Relaxed point defects in SnCa2Se3 (C2/c)

Each is one defect in a periodic cell, named by the atoms that it adds and removes. Nearby atoms may have rearranged, and its site needn't be the most stable one. Unless it was free, the lattice is the bulk crystal's, which may come from another functional.

One interstitial H atom (Ca16HSe24Sn8, charge +1), loosely relaxed in r2SCAN:
49
Lattice="-6.1221 -6.345 6.8958 -6.1221 6.345 6.8958 -8.5735 -6.345 -6.8978" pbc="T T T"
Sn -8.999 -5.542 -4.957
Se -7.968 -3.232 -3.455
Ca -6.755 -5.297 -1.66
Ca -10.426 -3.236 -1.727
Sn -10.515 -7.442 -1.648
Se -12.921 -7.473 -0.018
Se -9.174 -5.276 0.024
Se -12.878 -3.205 0.003
Se -5.515 -3.182 0.013
Se -9.224 -1.113 -0.013
Se -1.868 -1.089 0.018
Ca -11.649 -9.49 1.726
Sn -11.653 -5.263 1.733
Ca -15.34 -3.195 1.707
Ca -7.97 -3.157 1.733
Ca -11.614 -1.095 1.685
Ca -4.286 -1.066 1.746
Sn -7.915 1.039 1.689
Ca -15.311 -7.373 1.751
Se -14.147 -5.266 3.448
Se -10.439 -3.183 3.448
Se -14.02 -1.115 3.449
Se -3.102 1.059 3.445
Se -17.718 -7.457 3.453
Se -10.377 -7.472 3.468
Se -6.801 -5.286 3.45
Se -6.717 -1.097 3.452
Se -10.472 1.046 3.475
Se -6.753 3.156 3.455
Sn -9.323 -0.924 5.042
Ca -9.216 -5.353 5.141
Ca -5.511 -3.239 5.138
Sn -12.857 -7.463 5.185
Ca -16.547 -5.332 5.186
Ca -12.86 -3.266 5.204
Ca -5.525 1.018 5.163
Ca -9.18 3.141 5.199
Se -8.072 -3.058 6.792
Se -11.595 -5.286 6.922
Se -15.328 -3.2 6.902
Se -11.698 -1.107 6.87
Se -7.945 1.057 6.89
Se -18.977 -5.28 6.956
H -7.513 -4.19 7.723
Ca -14.106 -1.065 8.618
Sn -10.414 1.043 8.635
Ca -10.464 -3.143 8.659
Se -9.196 3.14 10.359
Sn -11.664 -1.099 12.07

One interstitial H atom (Ca16HSe24Sn8, charge -1), relaxed in r2SCAN:
49
Lattice="-6.1221 -6.345 6.8958 -6.1221 6.345 6.8958 -8.5735 -6.345 -6.8978" pbc="T T T"
Sn -9.173 -5.297 -5.109
Ca -6.667 -5.278 -1.779
Ca -10.412 -3.185 -1.755
Sn -10.417 -7.431 -1.355
Se -13.143 -7.459 -0.097
Se -8.984 -5.086 -0.08
Se -12.862 -3.167 -0.029
Se -5.476 -3.161 0.019
Se -9.252 -1.075 0
Se -1.856 -1.092 0.024
H -10.492 -7.286 0.763
Sn -11.441 -5.612 1.583
Ca -11.585 -9.362 1.651
Ca -15.366 -7.389 1.733
Ca -7.937 -3.094 1.734
Ca -11.645 -1.056 1.72
Sn -7.941 1.036 1.743
Ca -15.28 -3.148 1.758
Ca -4.249 -1.042 1.765
Se -14.047 -9.483 3.416
Se -14.113 -5.308 3.429
Se -6.832 -5.269 3.398
Se -10.378 -3.179 3.437
Se -10.438 1.131 3.386
Se -3.118 1.116 3.448
Se -17.734 -7.437 3.46
Se -17.764 -3.194 3.463
Se -14.02 -1.076 3.457
Se -6.681 -1.088 3.452
Se -10.363 -7.447 3.618
Ca -16.533 -5.321 5.143
Ca -5.556 -3.271 5.139
Ca -12.814 -3.244 5.108
Ca -5.547 1.088 5.148
Sn -12.884 -7.394 5.189
Ca -9.167 -5.284 5.203
Sn -9.238 -1.124 5.17
Ca -9.163 3.113 5.21
Se -11.574 -5.265 6.919
Se -18.922 -5.238 6.913
Se -15.205 -3.313 6.851
Se -7.998 -3.173 6.9
Se -11.709 -1.106 6.853
Se -7.928 1.112 6.94
Ca -14.194 -1.03 8.546
Ca -10.439 -3.126 8.621
Sn -10.412 1.123 8.638
Se -12.894 -3.138 10.329
Sn -11.624 -1.104 12.104

One interstitial H atom (Ca16HSe24Sn8, charge -3), loosely relaxed in r2SCAN:
49
Lattice="-6.1221 -6.345 6.8958 -6.1221 6.345 6.8958 -8.5735 -6.345 -6.8978" pbc="T T T"
Sn -9.154 -5.333 -5.121
Se -7.946 -3.181 -3.449
Ca -6.618 -5.299 -1.797
Ca -10.416 -3.339 -1.683
Sn -10.79 -6.979 -1.239
Se -13.303 -7.668 0.013
Se -8.734 -5.038 0.029
Se -5.418 -3.158 0.022
Se -12.939 -3.042 -0.033
Se -9.25 -1.112 -0.009
Se -1.86 -1.092 0.038
H -10.489 -7.284 0.764
Sn -11.441 -5.407 1.082
Ca -11.564 -9.343 1.654
Ca -11.611 -1.033 1.723
Sn -7.956 1.056 1.675
Ca -15.425 -7.409 1.81
Ca -15.299 -3.125 1.82
Ca -7.872 -3.029 1.785
Ca -4.258 -1.058 1.756
Se -3.159 1.176 3.283
Se -6.847 -5.28 3.406
Se -13.97 -1.052 3.404
Se -10.421 1.139 3.378
Se -17.745 -7.499 3.528
Se -14.19 -5.309 3.492
Se -10.335 -3.095 3.486
Se -6.59 -1.141 3.539
Se -6.731 3.167 3.456
Se -10.318 -7.529 3.642
Sn -12.828 -7.374 5.095
Ca -5.571 -3.341 5.145
Ca -12.857 -3.239 5.089
Ca -16.535 -5.32 5.188
Ca -9.205 -5.31 5.156
Sn -9.231 -1.167 5.161
Ca -5.428 1.014 5.243
Ca -9.123 3.086 5.218
Se -11.731 -1.161 6.8
Se -18.903 -5.255 6.921
Se -11.585 -5.276 6.872
Se -15.169 -3.379 6.936
Se -8.048 -3.199 6.889
Se -7.86 1.149 7.004
Ca -14.214 -1.048 8.54
Ca -10.473 -3.1 8.578
Sn -10.349 1.154 8.625
Se -9.243 3.073 10.308
Sn -11.648 -1.086 12.057

One interstitial H atom (Ca16HSe24Sn8, charge -2, atomic moments summing to 0.5 μB), loosely relaxed in r2SCAN:
49
Lattice="-6.1221 -6.345 6.8958 -6.1221 6.345 6.8958 -8.5735 -6.345 -6.8978" pbc="T T T"
Sn -9.16 -5.324 -5.114
Ca -6.627 -5.295 -1.79
Ca -10.4 -3.252 -1.71
Sn -10.654 -7.155 -1.263
Se -13.245 -7.594 -0.038
Se -8.818 -5.054 -0.009
Se -5.441 -3.158 0.02
Se -12.9 -3.11 -0.046
Se -9.248 -1.089 -0.006
Se -1.859 -1.089 0.033
H -10.48 -7.304 0.783
Sn -11.411 -5.528 1.262
Ca -11.585 -9.373 1.668
Ca -11.63 -1.044 1.719
Sn -7.956 1.063 1.69
Ca -15.405 -7.4 1.778
Ca -15.292 -3.136 1.791
Ca -7.894 -3.049 1.766
Ca -4.258 -1.047 1.759
Se -14.059 -9.507 3.437
Se -6.84 -5.274 3.404
Se -13.995 -1.056 3.422
Se -10.427 1.133 3.38
Se -3.145 1.15 3.378
Se -17.737 -7.471 3.503
Se -14.155 -5.306 3.457
Se -10.362 -3.138 3.45
Se -6.631 -1.121 3.503
Se -10.337 -7.492 3.614
Sn -12.848 -7.375 5.126
Ca -5.573 -3.321 5.14
Ca -12.844 -3.236 5.096
Ca -16.531 -5.312 5.168
Ca -9.193 -5.301 5.172
Sn -9.236 -1.158 5.157
Ca -5.509 1.042 5.192
Ca -9.144 3.104 5.212
Se -11.714 -1.141 6.824
Se -18.917 -5.251 6.92
Se -11.582 -5.267 6.893
Se -15.197 -3.33 6.904
Se -8.03 -3.189 6.895
Se -7.896 1.131 6.975
Ca -10.455 -3.115 8.601
Ca -14.172 -1.043 8.557
Sn -10.38 1.154 8.634
Se -12.869 -3.163 10.345
Se -9.224 3.119 10.336
Sn -11.631 -1.095 12.085

One interstitial H atom (Ca16HSe24Sn8, atomic moments summing to 0.7 μB), loosely relaxed in r2SCAN:
49
Lattice="-6.1221 -6.345 6.8958 -6.1221 6.345 6.8958 -8.5735 -6.345 -6.8978" pbc="T T T"
Sn -9.236 -5.379 -5.283
Se -8.12 -3.446 -3.706
Sn -10.403 -7.396 -1.758
Ca -6.751 -5.312 -1.775
Ca -10.406 -3.221 -1.759
Se -1.936 -1.181 -0.113
Se -9.206 -1.092 -0.057
Se -12.898 -7.434 -0.041
Se -9.134 -5.249 -0.02
Se -12.861 -3.174 -0.042
Se -5.533 -3.148 -0.043
Ca -11.653 -9.495 1.68
Ca -15.301 -7.399 1.686
Sn -11.632 -5.286 1.711
Ca -15.31 -3.156 1.685
Ca -7.961 -3.131 1.694
Ca -11.63 -1.053 1.676
Ca -4.281 -1.035 1.7
Sn -7.943 1.107 1.726
Se -10.403 -7.429 3.435
Se -14.101 -5.265 3.427
Se -6.779 -5.249 3.409
Se -10.411 -3.174 3.418
Se -3.053 -3.161 3.42
Se -14.041 -1.114 3.41
Se -6.686 -1.091 3.429
Se -10.464 1.082 3.382
Se -3.103 1.08 3.422
Se -17.682 -7.396 3.454
H -13.468 -8.46 4.253
Ca -9.179 -5.295 5.142
Ca -5.506 -3.209 5.142
Sn -9.175 -1.095 5.15
Ca -5.514 1.041 5.138
Ca -9.213 3.097 5.118
Ca -16.513 -5.285 5.151
Ca -12.842 -3.191 5.163
Sn -12.753 -7.179 5.354
Se -18.938 -5.277 6.85
Se -15.3 -3.166 6.882
Se -7.953 -3.166 6.851
Se -11.677 -1.053 6.86
Se -7.914 1.069 6.881
Se -11.471 -5.083 7.012
Ca -14.091 -1.032 8.602
Sn -10.404 1.101 8.59
Ca -10.361 -3.044 8.651
Se -12.865 -3.169 10.316
Sn -11.641 -1.073 12.05
